Relaxed structures from a DFT study of the reaction PH3(g) → PH2* + H* (dissociative adsorption; PH2 goes to the Ga atom and H to the As atom) at the two atoms of one dimer (bare Ga and bare As) on clean GaAs(001)-c(4×4)α

They can include metastable forms and reference structures, such as a clean host or a free molecule. Learned potentials proposed many of the starting structures, and made any amorphous part.

A slab (As35Ga27H15P), relaxed in r2SCAN+rVV10 with the first 28 atoms held:
78
Lattice="11.2954 0 0 0 11.2954 0 0 0 27.5" pbc="T T F"
H 0.589 0.589 6
H 6.237 0.589 6
H 2.235 2.235 6
H 7.882 2.235 6
H 5.058 5.058 6
H 10.706 5.058 6
H 0.589 6.237 6
H 6.237 6.237 6
H 2.235 7.882 6
H 7.882 7.882 6
H 5.058 10.706 6
H 10.706 10.706 6
As 1.412 1.412 6.994
As 7.06 1.412 6.994
As 4.236 4.236 6.994
As 9.883 4.236 6.994
As 1.412 7.06 6.994
As 7.06 7.06 6.994
As 4.236 9.883 6.994
As 9.883 9.883 6.994
Ga 2.824 0 8.406
Ga 8.472 0 8.406
Ga 0 2.824 8.406
Ga 5.648 2.824 8.406
Ga 2.824 5.648 8.406
Ga 8.472 5.648 8.406
Ga 0 8.472 8.406
Ga 5.648 8.472 8.406
As 9.877 1.436 9.816
As 4.232 1.461 9.819
As 1.461 4.232 9.819
As 7.098 4.202 9.815
As 4.202 7.098 9.815
As 9.886 7.105 9.82
As 1.436 9.877 9.816
As 7.105 9.886 9.821
Ga 0.025 0.025 11.225
Ga 5.698 0.056 11.204
Ga 5.615 5.615 11.166
Ga 0.056 5.698 11.204
Ga 2.902 2.902 11.272
Ga 8.558 2.882 11.264
Ga 2.882 8.558 11.264
Ga 8.598 8.598 11.255
As 7.085 7.085 12.436
As 1.461 1.461 12.6
As 10.028 4.239 12.634
As 4.239 10.028 12.634
As 7.13 1.455 12.661
As 1.455 7.13 12.661
As 4.27 4.27 12.757
As 9.968 9.968 12.766
Ga 8.471 5.665 13.806
Ga 5.666 8.472 13.805
Ga 2.837 0.158 14.13
Ga 5.64 2.729 14.129
Ga 0.158 2.837 14.13
Ga 2.729 5.641 14.129
Ga 8.657 0.248 14.17
Ga 0.247 8.657 14.17
As 9.839 7.096 15.261
As 7.096 9.84 15.261
As 7.136 4.33 15.408
As 4.33 7.136 15.406
As 10.172 1.394 15.713
As 4.237 1.464 15.685
As 1.464 4.238 15.685
As 1.394 10.171 15.713
Ga 9.312 3.574 16.115
Ga 3.574 9.311 16.115
Ga 6.441 6.441 16.391
As 10.862 5.409 16.784
As 8.181 8.181 16.787
As 5.409 10.862 16.784
H 4.556 4.568 18.234
P 5.532 5.544 18.513
H 6.336 4.833 19.428
H 4.813 6.361 19.41

A slab (As35Ga27H15P), relaxed in r2SCAN+rVV10 with the first 28 atoms held:
78
Lattice="11.2954 0 0 0 11.2954 0 0 0 27.5" pbc="T T F"
H 0.589 0.589 6
H 6.237 0.589 6
H 2.235 2.235 6
H 7.882 2.235 6
H 5.058 5.058 6
H 10.706 5.058 6
H 0.589 6.237 6
H 6.237 6.237 6
H 2.235 7.882 6
H 7.882 7.882 6
H 5.058 10.706 6
H 10.706 10.706 6
As 1.412 1.412 6.994
As 7.06 1.412 6.994
As 4.236 4.236 6.994
As 9.883 4.236 6.994
As 1.412 7.06 6.994
As 7.06 7.06 6.994
As 4.236 9.883 6.994
As 9.883 9.883 6.994
Ga 2.824 0 8.406
Ga 8.472 0 8.406
Ga 0 2.824 8.406
Ga 5.648 2.824 8.406
Ga 2.824 5.648 8.406
Ga 8.472 5.648 8.406
Ga 0 8.472 8.406
Ga 5.648 8.472 8.406
As 9.879 1.432 9.815
As 4.233 1.459 9.819
As 1.461 4.233 9.82
As 7.094 4.206 9.813
As 4.205 7.097 9.816
As 9.884 7.106 9.822
As 1.436 9.876 9.814
As 7.106 9.885 9.822
Ga 0.034 0.029 11.228
Ga 5.696 0.051 11.204
Ga 5.62 5.621 11.174
Ga 0.049 5.694 11.205
Ga 2.906 2.904 11.272
Ga 8.551 2.878 11.252
Ga 2.877 8.551 11.26
Ga 8.601 8.602 11.261
As 7.094 7.088 12.454
As 1.463 1.472 12.6
As 10.019 4.226 12.624
As 4.23 10.021 12.633
As 7.124 1.457 12.653
As 1.453 7.127 12.661
As 4.271 4.278 12.76
As 9.976 9.972 12.769
Ga 8.492 5.652 13.813
Ga 5.655 8.475 13.814
Ga 2.837 0.165 14.126
Ga 5.64 2.736 14.125
Ga 0.131 2.834 14.128
Ga 2.715 5.63 14.133
Ga 8.668 0.267 14.158
Ga 0.256 8.66 14.174
As 7.105 9.857 15.248
As 9.867 7.082 15.266
As 7.16 4.308 15.42
As 4.295 7.134 15.454
As 10.171 1.407 15.694
As 4.24 1.471 15.681
As 1.447 4.223 15.677
As 1.398 10.184 15.717
Ga 6.495 6.488 16.143
Ga 3.583 9.34 16.13
Ga 9.276 3.555 16.373
As 10.898 5.423 16.816
As 8.189 8.184 16.765
As 5.429 10.883 16.78
H 7.427 1.749 18.359
P 8.385 2.764 18.571
H 9.274 2.065 19.412
H 7.699 3.523 19.546

A slab (As35Ga27H15P), relaxed in r2SCAN+rVV10 with the first 28 atoms held:
78
Lattice="11.2954 0 0 0 11.2954 0 0 0 27.5" pbc="T T F"
H 0.589 0.589 6
H 6.237 0.589 6
H 2.235 2.235 6
H 7.882 2.235 6
H 5.058 5.058 6
H 10.706 5.058 6
H 0.589 6.237 6
H 6.237 6.237 6
H 2.235 7.882 6
H 7.882 7.882 6
H 5.058 10.706 6
H 10.706 10.706 6
As 1.412 1.412 6.994
As 7.06 1.412 6.994
As 4.236 4.236 6.994
As 9.883 4.236 6.994
As 1.412 7.06 6.994
As 7.06 7.06 6.994
As 4.236 9.883 6.994
As 9.883 9.883 6.994
Ga 2.824 0 8.406
Ga 8.472 0 8.406
Ga 0 2.824 8.406
Ga 5.648 2.824 8.406
Ga 2.824 5.648 8.406
Ga 8.472 5.648 8.406
Ga 0 8.472 8.406
Ga 5.648 8.472 8.406
As 9.878 1.433 9.815
As 4.233 1.46 9.819
As 1.461 4.233 9.82
As 7.094 4.206 9.813
As 4.205 7.097 9.815
As 9.884 7.107 9.823
As 1.436 9.876 9.814
As 7.106 9.885 9.822
Ga 0.034 0.03 11.227
Ga 5.696 0.051 11.204
Ga 5.62 5.622 11.174
Ga 0.049 5.695 11.205
Ga 2.906 2.904 11.273
Ga 8.551 2.878 11.252
Ga 2.877 8.551 11.259
Ga 8.6 8.603 11.262
As 7.094 7.087 12.455
As 1.463 1.473 12.6
As 10.019 4.225 12.623
As 4.229 10.022 12.632
As 7.124 1.458 12.655
As 1.453 7.127 12.661
As 4.272 4.278 12.76
As 9.976 9.973 12.769
Ga 8.492 5.649 13.813
Ga 5.655 8.475 13.814
Ga 2.836 0.165 14.125
Ga 5.64 2.736 14.126
Ga 0.127 2.832 14.128
Ga 2.715 5.629 14.132
Ga 8.668 0.268 14.16
Ga 0.257 8.661 14.173
As 7.103 9.858 15.249
As 9.867 7.082 15.264
As 7.161 4.308 15.422
As 4.294 7.135 15.454
As 10.171 1.408 15.699
As 4.239 1.47 15.68
As 1.444 4.223 15.676
As 1.399 10.183 15.716
Ga 6.493 6.49 16.14
Ga 3.587 9.344 16.131
Ga 9.269 3.543 16.382
As 10.895 5.421 16.811
As 8.189 8.184 16.763
As 5.431 10.886 16.783
P 8.464 2.971 18.722
H 8.6 1.619 19.092
H 7.109 3.157 19.065
H 9.055 3.566 19.857
